Relaxed surfaces of Cu2HgSnTe4 (I-42m)

Miller indices refer to the conventional cell with roughly a = 6.3 Å, c = 12.6 Å. A slab's termination, or an adsorbate's site, needn't be the most stable one. Unless it was free, the lattice is the bulk crystal's, which may come from another functional.

A (001) slab (6 Cu, 3 Hg, 3 Sn and 12 Te atoms), relaxed in r2SCAN+rVV10 with the first 12 atoms held:
24
Lattice="6.2202 0 0 0 6.2202 0 0 0 30.9694" pbc="T T F"
Hg 0 0 11.534
Sn 3.11 3.11 11.534
Te 4.65 1.57 13.287
Te 1.57 4.65 13.287
Cu 3.11 0 14.608
Cu 0 3.11 14.608
Te 1.54 1.54 15.929
Te 4.68 4.68 15.929
Sn 0 0 17.682
Hg 3.11 3.11 17.682
Te 4.68 1.54 19.435
Te 1.54 4.68 19.435
Te 5.206 1.014 7.207
Te 0.998 5.222 7.213
Cu 3.1 0.02 8.369
Cu 6.2 3.12 8.369
Te 1.602 1.629 9.767
Te 4.591 4.618 9.767
Cu 3.125 0.004 20.765
Cu 6.216 3.095 20.765
Te 1.602 1.603 22.095
Te 4.617 4.618 22.095
Hg 1.067 5.153 23.338
Sn 2.99 3.23 24.027

A (111) slab (10 Cu, 5 Hg, 5 Sn and 20 Te atoms), relaxed in r2SCAN+rVV10 with the first 16 atoms held:
40
Lattice="8.7967 0 0 -4.3983 13.058 0 0 0 24.0625" pbc="T T F"
Cu 2.199 2.153 10.246
Cu 6.598 2.153 10.246
Te 0 3.404 10.671
Te 4.398 3.39 10.711
Hg 0 11.576 11.281
Sn 4.398 11.576 11.281
Te 2.178 0.169 11.872
Te 6.618 0.169 11.872
Cu -2.199 7.942 12.317
Cu 2.199 7.942 12.317
Te 4.398 9.192 12.742
Te 0 9.178 12.781
Hg 0 4.307 13.352
Sn 4.398 4.307 13.352
Te 2.22 5.957 13.942
Te 6.577 5.957 13.942
Sn 4.398 0.095 6.708
Te 2.364 1.866 7.71
Te 6.433 1.866 7.71
Hg 0 0.475 7.829
Te 0 10.89 8.531
Te 4.398 10.77 8.563
Sn 0 5.516 8.666
Cu -2.151 9.646 8.816
Cu 2.151 9.646 8.816
Hg 4.398 6.042 9.798
Te -1.992 7.353 9.811
Te 1.992 7.353 9.811
Cu 2.187 0.779 14.366
Cu 6.61 0.779 14.366
Te 0 1.979 14.865
Te 4.398 2.012 14.902
Sn 0 10.256 15.386
Hg 4.398 10.126 15.546
Te -2.183 11.85 15.998
Te 2.183 11.85 15.998
Cu -2.213 7.214 16.1
Cu 2.213 7.214 16.1
Te 0 7.969 16.974
Te 4.398 7.803 17.067
